Relaxed structures: amorphous Si62K22P11Mg5 oxide

A learned potential made each cell by melting and quenching, and DFT then relaxed it at 0 K.

A cell of the glass, with its volume free (K8Mg2O62P4Si23), relaxed in r2SCAN+rVV10:
99
Lattice="11.7149 0 0 0 11.7149 0 0 0 11.7149" pbc="T T T"
K 2.694 8.636 0.067
O 3.228 3.597 0.167
O 9.603 10.112 0.35
O 7.694 3.499 0.564
P 9.39 11.623 0.583
O 1.553 1.531 0.706
O 10.842 0.474 0.816
O 4.133 1.091 0.874
Mg 2.372 5.148 0.912
O 8.457 7.864 0.885
Si 3.006 2.268 0.977
O 5.668 4.832 1.645
O 3.727 6.382 1.585
O 8.5 0.262 1.691
O 0.648 4.809 1.657
Si 7.207 4.155 1.977
O 6.059 7.282 1.969
O 8.079 5.572 2.095
Si 7.694 7.13 2.08
P 5.028 6.109 2.311
O 3.013 2.608 2.594
Si 0.11 4.249 3.013
K 6.216 11.247 3.055
O 7.155 3.223 3.227
O 10.178 4.276 3.347
O 0.52 2.703 3.387
O 1.808 0.351 3.493
O 8.19 7.832 3.451
Si 1.942 1.96 3.611
K 9.245 1.593 3.839
O 4.92 5.987 3.79
O 10.617 8.658 4.231
O 3.888 10.413 4.227
O 0.373 5.258 4.344
O 1.381 9.609 4.487
Si 2.447 10.918 4.516
Si 9.231 7.885 4.662
O 8.241 11.047 4.74
K 5.013 3.605 4.812
Si 10.502 5.055 4.767
O 2.52 2.309 5.11
O 9.655 6.371 5.123
K 3.631 7.814 5.124
Si 11.622 9.565 5.103
O 11.147 11.081 5.549
O 8.54 8.607 5.925
O 10.418 3.997 6.001
O 2.141 11.61 6.007
Si 8.193 10.247 6.069
Si 1.954 1.457 6.385
O 0.398 1.933 6.584
O 3.516 5.1 6.595
O 11.454 9.071 6.731
O 6.749 10.267 6.809
O 1.664 6.813 6.921
Si 11.534 3.389 7.002
O 1.118 4.366 7.037
Si 10.84 10.638 7.121
P 2.235 5.446 7.222
O 9.259 10.677 7.296
O 4.853 0.117 7.687
O 2.802 1.762 7.735
Mg 0.467 7.823 8.099
Si 6.152 10.953 8.118
O 10.798 3.295 8.421
O 11.677 11.184 8.366
K 7.699 7.195 8.506
Si 3.573 0.581 8.555
O 2.423 5.374 8.848
O 2.56 11.083 8.817
O 7.216 0.218 8.86
O 5.708 9.745 9.075
O 0.074 6.266 9.204
O 1.127 8.984 9.418
Si 1.132 10.553 9.364
O 7.808 2.575 9.833
P 1.222 5.57 9.876
O 4.091 1.111 9.993
Si 11.111 3.236 9.997
O 9.293 8.305 10.12
Si 7.569 1.034 10.204
O 7.695 5.244 10.205
O 0.743 4.146 10.277
O 11.579 1.761 10.383
K 5.029 5.344 10.62
Si 5.642 9.34 10.665
Si 8.202 3.878 10.768
O 5.044 7.917 10.85
O 8.954 0.472 10.898
O 9.883 3.795 10.855
O 0.938 11.17 10.871
O 1.801 6.227 11.086
O 7.151 9.657 11.236
Si 4.825 0.451 11.292
O 6.379 0.864 11.277
Si 8.611 8.944 11.366
O 4.698 10.549 11.351
Si 0.413 0.813 11.561
K 10.377 6.297 11.674

A cell of the glass, with its volume free (K8Mg2O62P4Si23), relaxed in r2SCAN+rVV10:
99
Lattice="11.4609 0 0 0 11.4609 0 0 0 11.4609" pbc="T T T"
O 9.911 5.905 0.25
O 9.828 1.275 0.318
Si 9.801 2.908 0.299
O 6.639 9.062 0.337
P 5.085 9.297 0.47
O 3.811 2.537 0.572
K 2.073 9.873 0.618
O 8.273 3.33 0.748
P 8.706 6.493 0.852
O 8.663 10.534 0.923
O 4.41 8.086 1.029
O 8.869 8.024 1.121
O 4.741 10.605 1.096
O 10.956 3.393 1.298
O 1.138 5.598 1.312
Si 7.808 9.259 1.486
Si 9.273 0.412 1.611
Mg 2.942 6.341 1.586
Si 4.362 3.323 1.898
O 4.205 4.875 2
O 5.899 2.78 2.109
Si 7.518 2.814 2.114
Si 0.186 4.644 2.082
O 8.186 5.855 2.14
O 8.029 1.27 2.29
O 10.388 0.122 2.669
O 7.228 9.325 2.935
O 3.387 2.5 3.005
O 10.494 5.276 3.051
O 1.186 3.811 3.212
O 2.632 7.288 3.234
O 1.853 9.894 3.215
O 8.065 3.722 3.327
K 5.411 0.127 3.39
K 5.575 7.064 3.372
Si 8.946 5.102 3.607
Mg 0.46 11.091 3.673
P 2.043 2.665 3.753
O 1.299 1.388 3.853
Si 2.219 8.58 4.044
O 8.287 6.382 4.481
K 9.91 1.713 4.799
K 8.243 10.313 5.027
O 9.564 4.32 5.117
O 0.948 8.258 5.103
O 2.448 3.171 5.168
O 3.423 8.892 5.181
O 10.899 10.48 5.215
O 7.372 1.216 5.329
K 0.603 5.646 5.287
O 5.007 2.452 5.499
O 9.95 8.012 5.758
Si 8.66 7.08 5.896
Si 11.22 9.067 5.861
Si 6.522 2.242 6.148
Si 3.617 2.76 6.263
O 7.211 3.743 6.33
O 3.085 6.485 6.268
O 7.461 8.04 6.427
Si 8.717 4.337 6.488
Si 3.453 8.049 6.563
O 8.772 5.892 6.996
O 3.07 1.466 7.055
O 4.987 8.017 7.057
O 3.76 4.07 7.159
Si 2.832 5.391 7.469
O 0.019 9.231 7.46
O 6.149 1.727 7.674
O 9.449 3.478 7.67
Si 6.434 8.066 7.683
O 1.332 5.171 7.797
O 2.544 8.633 7.757
Si 3.065 0.48 8.335
O 4.352 10.946 8.253
O 6.608 9.501 8.416
O 1.728 11.058 8.363
Si 1.31 9.443 8.459
O 3.768 6.075 8.688
O 6.749 6.923 8.774
Si 6.539 1.611 9.224
Si 8.862 3.417 9.177
Si 5.491 10.354 9.233
O 8.091 2.007 9.407
O 7.788 4.609 9.408
O 3.195 1.383 9.701
O 6.36 0.12 9.83
Si 6.901 5.832 9.939
O 0.874 9.065 9.92
K 9.897 10.341 9.923
O 3.379 4.016 9.974
O 5.563 2.572 10.078
P 3.89 5.484 10.094
K 0.505 6.239 10.146
O 10.066 3.432 10.246
Si 3.992 2.57 10.45
O 5.406 5.362 10.401
O 4.741 9.432 10.352
O 3.115 6.262 11.063
O 7.495 6.447 11.305

A cell of the glass, with its volume free (K8Mg2O62P4Si23), relaxed in r2SCAN+rVV10:
99
Lattice="11.6354 0 0 0 11.6354 0 0 0 11.6354" pbc="T T T"
O 0.498 6.176 0.045
O 1.028 3.492 0.115
O 9.766 5.193 0.111
O 2.411 11.125 0.154
Si 6.427 9.625 0.438
O 6.553 1.441 0.513
O 10.122 7.749 0.793
Si 10.707 6.243 0.855
K 1.432 8.708 0.913
O 7.815 9.196 1.143
Si 9.433 9.172 1.15
O 7.698 4.249 1.295
O 5.467 6.7 1.287
O 5.239 9.887 1.478
O 2.932 2.176 1.648
Si 1.478 2.831 1.598
K 9.543 1.805 1.724
K 4.162 4.554 1.796
Mg 1.992 0.288 1.918
O 0.427 1.718 1.999
O 11.025 5.841 2.39
O 1.551 4.258 2.479
O 9.902 9.664 2.589
K 5.299 1.551 2.739
O 3.481 8.615 2.707
O 0.781 10.534 2.664
Si 7.555 4.5 2.897
P 4.443 9.886 2.867
O 3.61 11.126 2.862
Si 0.757 5.447 3.188
O 1.661 6.814 3.159
O 8.16 5.979 3.313
O 6.089 4.203 3.421
Si 11.12 10.298 3.495
O 8.532 3.407 3.662
Si 3.08 7.395 3.745
O 4.113 6.265 4.009
O 5.389 9.704 3.989
O 10.41 11.626 4.168
O 7.907 1.041 4.579
O 0.342 4.943 4.669
O 11.314 9.256 4.745
Mg 5.469 5.269 4.918
Si 8.351 6.383 4.892
Si 8.227 2.658 5.089
O 9.083 7.857 5.104
Si 9.362 0.585 5.21
O 2.708 8.179 5.182
O 9.436 5.324 5.541
O 6.956 6.353 5.642
O 9.713 2.114 5.711
Si 10.522 8.3 5.75
Si 11.012 5.42 5.87
K 6.618 9.015 6.041
O 11.367 6.982 6.131
O 7.266 3.21 6.197
O 4.475 4.305 6.283
O 9.105 11.238 6.491
P 3.103 7.655 6.575
O 2.509 6.206 6.695
O 4.528 7.7 6.959
O 11.236 4.536 7.197
Si 3.29 4.81 7.165
O 10.311 9.061 7.177
K 5.251 1.881 7.35
O 2.111 3.706 7.378
O 2.234 8.553 7.53
Si 10.073 10.58 7.621
O 11.405 11.506 7.759
K 6.726 5.214 8.037
Si 0.692 3.841 8.145
K 8.819 2.492 8.45
O 0.13 2.375 8.525
O 3.866 5.142 8.66
Si 0.333 0.836 8.954
Si 2.604 8.862 9.093
O 9.311 10.589 9.057
O 1.867 0.53 9.315
O 3.591 10.138 9.411
O 6.536 1.2 9.54
O 0.858 4.769 9.459
O 3.098 7.488 9.772
O 1.338 9.556 9.869
Si 3.736 6.027 9.978
O 7.9 4.086 10.176
O 11.034 0.541 10.252
Si 2.344 10.905 10.259
O 5.29 6.128 10.454
Si 9.71 11.273 10.476
O 8.575 0.712 10.916
P 6.946 0.759 10.898
Si 1.263 4.885 11.023
O 6.627 10.826 11.021
O 2.857 5.284 11.105
O 6.031 8.361 11.094
O 7.516 6.415 11.419
Si 8.187 4.857 11.492
P 6.062 6.884 11.599
O 9.956 10.192 11.628

A cell of the glass, with its volume free (K8Mg2O62P4Si23), relaxed in r2SCAN+rVV10:
99
Lattice="11.6337 0 0 0 11.6337 0 0 0 11.6337" pbc="T T T"
O 0.095 2.864 0.007
O 10.419 7.218 0.047
O 10.155 4.74 0.821
O 9.884 11.398 0.92
O 3.027 0.617 1.324
Si 11.504 3.864 1.311
O 1.125 4.96 1.305
Si 10.091 6.282 1.309
O 6.791 8.433 1.344
O 8.574 6.565 1.849
O 0.191 9.618 1.811
O 9.264 9.087 1.973
Si 10.365 10.269 1.964
O 1.806 7.501 2.052
Si 8.089 8.046 2.263
O 6.557 0.999 2.429
Si 1.099 6.106 2.54
O 2.719 9.942 2.504
O 11.092 6.515 2.55
K 9.121 1.85 2.686
O 11.275 3.2 2.707
Si 1.445 8.962 2.651
Si 2.874 11.539 2.832
K 2.407 3.135 3.314
O 10.277 10.993 3.402
O 4.431 0.069 3.465
P 5.937 0.231 3.525
O 6.514 10.412 3.648
O 1.851 0.568 3.786
O 7.66 8.114 3.805
O 1.517 5.527 3.925
O 1.046 8.801 4.202
K 10.601 4.927 4.741
Si 7.321 9.431 4.672
O 6.254 0.824 4.942
Si 10.061 10.88 4.985
O 8.619 10.175 5.249
O 8.211 2.706 5.268
O 10.014 0.784 5.441
O 3.161 3.124 5.746
Si 0.629 8.927 5.756
O 11.219 10.195 5.83
O 6.355 8.978 5.893
Si 6.903 1.925 5.957
K 1.263 1.383 6.241
Si 9.228 1.867 6.321
O 11.591 7.611 6.312
K 1.958 5.688 6.427
O 5.761 2.844 6.502
O 1.96 9.416 6.605
O 8.226 7.507 6.701
Si 4.212 3.215 6.876
O 5.797 6.909 7.036
O 7.902 1.211 7.075
O 10.365 2.649 7.068
P 6.905 8.083 7.083
O 4.416 4.851 7.292
Mg 10.061 7.079 7.348
O 10.217 5.188 7.475
O 3.013 11.491 7.947
Si 10.957 3.899 8.032
P 5.488 5.697 8.026
O 0.893 3.819 8.063
Si 2.293 10.026 8.061
O 3.87 2.369 8.246
O 6.818 8.897 8.325
O 6.687 4.968 8.449
O 0.874 10.265 8.843
Si 3.956 0.854 8.873
O 5.432 0.341 9.045
O 3.228 9.02 8.956
O 4.681 6.394 9.14
O 9.906 7.622 9.13
Mg 6.669 10.578 9.412
O 10.283 3.477 9.513
K 8.591 5.354 10.003
O 10.607 0.827 10.154
K 2.355 3.834 10.274
O 3.228 1.05 10.364
Si 0.575 10.012 10.426
Si 9.867 8.238 10.545
O 8.054 11.378 10.489
Si 3.079 8.814 10.589
Si 10.509 2.392 10.666
O 10.649 9.664 10.697
Si 4.808 6.29 10.805
O 1.465 8.701 10.838
O 5.965 9.418 10.839
O 8.285 8.468 11.007
Si 9.322 0.379 11.133
O 6.365 6.913 11.074
O 3.803 7.516 11.191
O 4.625 4.849 11.339
O 3.521 10.219 11.285
O 1.143 11.277 11.284
K 6.1 1.989 11.362
P 6.808 8.364 11.416
O 9.116 2.042 11.531
Si 2.724 11.617 11.5

A cell of the glass, with its volume free (K8Mg2O62P4Si23), relaxed in r2SCAN+rVV10:
99
Lattice="11.4427 0 0 0 11.4427 0 0 0 11.4427" pbc="T T T"
Si 5.112 6.79 0.164
O 3.116 11.205 0.195
K 5.336 1.402 0.55
O 8.564 8.22 0.625
O 10.911 5.905 0.949
O 1.894 9.076 0.969
Si 10.484 10.647 1.03
O 0.513 11.297 0.979
O 2.016 2.444 1.147
O 6.96 11.059 1.077
Si 1.988 10.662 1.244
O 5.567 6.989 1.716
O 9.472 0.1 1.888
O 10.579 9.233 1.881
Si 9.137 8.457 2.118
Si 7.924 10.993 2.277
O 3.121 7.054 2.544
Si 2.001 3.011 2.609
Si 10.774 6.111 2.553
O 1.994 4.642 2.736
O 4.592 9.265 2.668
Si 4.601 7.652 2.836
O 2.425 10.86 2.788
O 9.483 7.072 2.874
O 8.192 9.461 2.95
O 4.791 0.461 3.067
O 9.036 2.6 3.218
O 10.416 4.737 3.296
O 0.633 6.762 3.251
O 0.514 2.575 3.362
Si 2.118 6.102 3.386
Si 3.946 10.573 3.364
O 3.338 2.575 3.481
O 6.218 2.589 3.563
O 7.635 0.396 3.656
Si 10.49 3.19 3.74
Si 7.69 1.982 3.949
Si 4.741 1.845 4.005
O 5.009 7.229 4.354
K 11.228 10.289 4.352
O 2.689 6.091 4.908
O 3.763 10.282 4.924
K 8.58 6.059 5.345
O 10.323 3.145 5.383
O 4.692 1.511 5.52
O 8.032 2.121 5.56
Si 3.995 6.789 5.59
O 10.102 0.689 5.887
K 2.055 1.348 5.959
K 7.653 10.566 6.019
O 0.32 8.514 6.109
O 9.202 8.53 6.122
P 9.506 2.034 6.201
O 3.579 8.131 6.387
Si 3.655 9.745 6.434
O 4.75 5.802 6.585
P 10.469 8.362 6.904
O 7.187 4.752 7.029
O 5.099 10.11 7.187
O 2.456 10.391 7.225
O 2.757 3.175 7.446
O 10.452 6.794 7.43
K 5.563 2.41 7.633
O 9.429 2.417 7.628
O 0.892 4.853 7.564
Si 5.999 5.582 7.615
Mg 1.264 9.068 7.931
O 6.518 7.101 8.067
O 10.665 9.279 8.131
Si 0.325 6.219 8.274
P 1.896 3.933 8.383
O 6.695 0.035 8.507
O 1.423 7.294 8.503
P 5.552 10.56 8.613
K 10.701 0.474 8.859
K 8.879 4.464 8.972
O 5.409 4.823 8.951
O 2.793 4.96 9.226
O 4.338 11.183 9.346
O 1.068 3.17 9.391
Si 6.789 7.939 9.402
O 5.815 9.254 9.399
O 8.314 8.476 9.516
O 1.782 0.579 9.61
O 11.152 5.644 9.726
O 2.34 9.367 9.886
Si 4.182 4.447 9.966
Si 2.839 10.947 10.004
O 4.03 2.907 10.307
Mg 2.178 2.227 10.691
O 6.414 7.045 10.683
O 10.725 7.951 10.678
Si 9.342 8.759 10.728
Si 0.032 6.566 11.014
O 9.85 10.306 10.992
Si 2.446 8.249 11.13
O 1.602 6.883 11.183
O 4.012 7.919 11.233
O 4.492 5.333 11.318

A cell of the glass, with its volume free (K9MgO64P5Si23), relaxed in r2SCAN+rVV10:
102
Lattice="11.8106 0 0 0 11.8106 0 0 0 11.8106" pbc="T T T"
O 6.185 9.225 0.029
P 1.058 9.582 0.001
O 3.102 3.948 0.072
K 11.402 1.232 0.416
Si 5.381 0.681 0.586
O 10.318 4.12 0.677
K 3.913 7.928 0.665
Si 7.224 8.27 0.692
Si 6.523 5.45 0.876
O 2.157 0.892 0.975
O 0.157 8.71 0.978
O 4.274 11.332 0.979
O 4.8 2.118 1.052
Si 11.584 7.141 1.208
O 2.125 10.127 1.161
O 8.794 2.168 1.321
Si 4.099 3.549 1.281
O 6.735 0.435 1.396
O 7.815 4.639 1.404
O 5.199 4.703 1.393
O 6.466 6.96 1.428
P 2.824 11.473 1.544
Si 9.11 3.739 1.692
O 1.024 6.335 1.86
O 8.22 8.783 1.887
Si 8.047 0.969 2.118
O 10.305 7.145 2.189
O 9.028 11.496 2.299
O 3.187 3.391 2.624
Mg 2.08 1.679 2.834
Si 9.219 8.075 2.943
O 3.161 7.017 2.969
O 2.811 11.608 3.049
O 9.543 3.896 3.23
O 0.208 1.572 3.319
P 1.755 6.629 3.269
O 7.712 1.534 3.604
O 9.931 9.396 3.672
Si 9.056 10.748 3.752
O 1.725 5.186 3.938
O 8.448 7.204 4.027
O 0.885 7.539 4.065
Si 2.88 4.031 4.187
K 0.706 10.204 4.162
O 7.563 10.374 4.341
O 5.147 11.589 4.531
O 2.028 2.696 4.686
O 9.612 0.11 4.763
Si 0.437 2.21 4.767
Si 9.859 3.929 4.822
Si 8.503 1.296 5.02
O 4.12 4.404 5.01
O 11.4 3.561 5.089
K 4.82 6.885 5.063
Si 6.55 11.168 5.32
Si 8.243 6.328 5.401
O 9.613 5.372 5.484
O 6.946 5.489 5.478
O 3.24 9.649 5.496
O 9.001 2.719 5.551
Si 4.251 10.908 5.732
O 7.366 0.614 5.972
O 0.291 1.14 5.963
K 5.894 3.404 6.539
K 0.195 6.551 6.515
O 5.679 10.339 6.458
O 3.45 0.195 6.602
O 8.373 7.495 6.566
O 0.972 9.227 6.586
P 2.426 8.957 6.76
O 2.924 7.579 6.919
Si 0.041 1.113 7.584
O 0.305 2.698 8.03
O 2.945 9.88 7.976
Si 2.808 11.534 8.041
O 10.512 0.507 8.092
P 8.681 7.842 8.063
O 1.317 0.244 8.191
O 5.961 1.433 8.298
O 8.252 9.252 8.33
O 10.082 7.451 8.395
K 8.135 0.089 8.66
K 11.299 9.815 8.824
O 7.64 6.875 8.886
K 5.635 9.381 9.248
O 3.766 0.133 9.254
O 2.146 4.311 9.326
Si 0.755 3.407 9.381
Si 4.967 1.25 9.47
O 4.178 2.615 9.926
O 11.375 4.217 10.071
Si 2.832 3.286 10.437
O 9.115 5.281 10.428
Si 7.909 6.344 10.403
O 1.448 2.357 10.47
O 5.7 0.659 10.831
O 1.85 8.728 10.904
O 6.602 5.565 11.041
Si 10.525 5.042 11.148
O 0.249 10.717 11.32
O 8.256 7.563 11.406
O 11.246 6.408 11.618
